Relaxed crystal structures

Fe2Sn (R-3m), relaxed in r2SCAN:
{"group": "R-3m", "cell": {"a": 5.408, "c": 33.093}, "sites": [["Fe", "18h", 0.4913, 0.5087, 0.0682], ["Fe", "18h", 0.4849, 0.5151, 0.2003], ["Sn", "6c", 0, 0, 0.0642], ["Sn", "6c", 0, 0, 0.1985], ["Sn", "6c", 0, 0, 0.3313]]}

Fe2Au (I4/mmm), relaxed in r2SCAN:
{"group": "I4/mmm", "cell": {"a": 2.993, "c": 27.938}, "sites": [["Au", "2a", 0, 0, 0], ["Au", "4e", 0, 0, 0.2137], ["Fe", "4e", 0, 0, 0.4395], ["Fe", "4e", 0, 0, 0.1074], ["Fe", "4e", 0, 0, 0.3449]]}

Fe2Au (P4/nmm), relaxed in r2SCAN:
{"group": "P4/nmm", "origin": 2, "cell": {"a": 2.955, "c": 9.535}, "sites": [["Au", "2c", 0.25, 0.25, 0.1088], ["Fe", "2c", 0.25, 0.25, 0.7158], ["Fe", "2c", 0.25, 0.25, 0.4266]]}

Fe2Au (I4/mmm), relaxed in r2SCAN:
{"group": "I4/mmm", "cell": {"a": 3.045, "c": 9.061}, "sites": [["Au", "2a", 0, 0, 0], ["Fe", "4e", 0, 0, 0.3176]]}

Fe2Au (I41/amd), relaxed in r2SCAN:
{"group": "I4_1/amd", "origin": 2, "cell": {"a": 3.934, "c": 21.857}, "sites": [["Fe", "8e", 0, 0.25, 0.1249], ["Fe", "8e", 0, 0.25, 0.7993], ["Au", "8e", 0, 0.25, 0.2934]]}

Fe2Au (I4/mmm), relaxed in r2SCAN:
{"group": "I4/mmm", "cell": {"a": 2.905, "c": 29.426}, "sites": [["Fe", "4e", 0, 0, 0.131], ["Fe", "4e", 0, 0, 0.2259], ["Fe", "4e", 0, 0, 0.322], ["Au", "2a", 0, 0, 0], ["Au", "4e", 0, 0, 0.4283]]}
